Relaxed structures: Fm-3m RbCl(100) on P42/mnm SnO2(100)

2 cells of RbCl(100) on 3 of SnO2(100), with [011] along [010]; the film is strained by +3.7% and +2.5% in the plane and −0.6% along its normal. The learned potential PET-MAD placed the film on the substrate, for up to three pairs of terminations. DFT then relaxed up to 6 Å on each side of the interface, with the rest of the substrate held and the rest of the film rigid, and the same atoms of each slab alone.

The interface (12 Cl, 48 O, 12 Rb and 24 Sn atoms), relaxed in r2SCAN+rVV10:
96
Lattice="0 4.7519 0 -9.6145 0 0 0 0 51.2" pbc="T T F"
O -6.41 1.725 6.809
O -3.206 1.725 6.809
O -0.001 1.725 6.809
Sn -8.013 2.321 7.844
Sn -4.808 2.321 7.844
Sn -1.603 2.321 7.844
O -6.41 3.425 8.703
O -3.205 3.425 8.703
O 0 3.425 8.703
O -8.013 0.973 9.361
O -4.809 0.973 9.361
O -1.604 0.973 9.361
Sn -6.411 0.005 10.246
Sn -3.206 0.005 10.246
Sn -0.001 0.005 10.246
O -8.013 3.822 11.153
O -4.809 3.822 11.153
O -1.604 3.822 11.153
O -6.41 1.451 11.705
O -3.205 1.451 11.705
O 0 1.451 11.705
Sn -8.012 2.376 12.618
Sn -4.807 2.376 12.618
Sn -1.602 2.376 12.618
O -6.41 3.3 13.541
O -3.205 3.3 13.541
O 0 3.3 13.541
O -8.012 0.923 14.07
O -4.807 0.923 14.07
O -1.602 0.923 14.07
Sn -6.41 0 14.994
Sn -3.205 0 14.994
Sn 0 0 14.994
O -8.012 3.828 15.917
O -4.807 3.828 15.917
O -1.602 3.828 15.917
O -6.41 1.452 16.446
O -3.205 1.452 16.446
O 0 1.452 16.446
Sn -8.012 2.376 17.369
Sn -4.807 2.376 17.369
Sn -1.602 2.376 17.369
O -6.41 3.3 18.293
O -3.205 3.3 18.293
O 0 3.3 18.293
O -8.012 0.923 18.822
O -4.807 0.923 18.822
O -1.602 0.923 18.822
Sn -6.41 0 19.745
Sn -3.205 0 19.745
Sn 0 0 19.745
O -4.808 3.814 20.627
O -8.017 3.817 20.658
O -1.597 3.817 20.655
O -9.613 1.447 21.23
O -6.434 1.424 21.221
O -3.182 1.421 21.221
Sn -4.81 2.361 22.051
Sn -1.579 2.399 22.146
Sn -8.034 2.4 22.155
O -6.383 3.359 22.939
O -3.231 3.356 22.927
O -0.002 3.397 23.057
O -4.81 1.07 23.632
O -8.008 1.068 23.711
O -1.604 1.068 23.701
Sn -6.396 4.696 24.428
Sn -3.217 4.7 24.404
Sn -0.004 4.737 24.676
O -7.923 3.924 25.442
O -1.705 3.925 25.439
O -4.797 4.059 25.489
Cl -0.039 1.344 26.902
Rb -2.833 3.43 27.854
Rb -7.156 3.448 27.957
Cl -4.992 1.119 28.273
Rb -4.971 1.166 31.349
Rb -0.172 1.167 31.268
Cl -7.46 3.545 31.291
Cl -2.496 3.543 31.253
Cl -4.977 1.176 34.544
Cl -0.169 1.176 34.544
Rb -7.38 3.552 34.544
Rb -2.573 3.552 34.544
Rb -4.977 1.176 37.801
Rb -0.169 1.176 37.801
Cl -7.38 3.552 37.801
Cl -2.573 3.552 37.801
Cl -4.984 1.175 41.07
Cl -0.176 1.175 41.07
Rb -7.369 3.561 41.065
Rb -2.562 3.561 41.065
Rb -4.977 1.177 44.306
Rb -0.17 1.177 44.306
Cl -7.382 3.55 44.31
Cl -2.575 3.55 44.31

The strained slab of Fm-3m RbCl(100) alone (12 Cl and 12 Rb atoms), relaxed in r2SCAN+rVV10:
24
Lattice="0 4.7519 0 -9.6145 0 0 0 0 30.24" pbc="T T F"
Cl -4.996 1.225 6.982
Cl -0.182 1.223 6.985
Rb -7.398 3.605 6.992
Rb -2.587 3.603 6.992
Rb -4.983 1.221 10.223
Rb -0.18 1.205 10.225
Cl -7.39 3.592 10.211
Cl -2.583 3.592 10.218
Cl -4.978 1.209 13.492
Cl -0.171 1.209 13.492
Rb -7.381 3.585 13.492
Rb -2.574 3.585 13.492
Rb -4.978 1.209 16.749
Rb -0.171 1.209 16.749
Cl -7.381 3.585 16.749
Cl -2.574 3.585 16.749
Cl -4.985 1.208 20.018
Cl -0.177 1.208 20.018
Rb -7.37 3.594 20.013
Rb -2.563 3.594 20.013
Rb -4.978 1.21 23.254
Rb -0.171 1.21 23.254
Cl -7.383 3.583 23.258
Cl -2.576 3.583 23.258
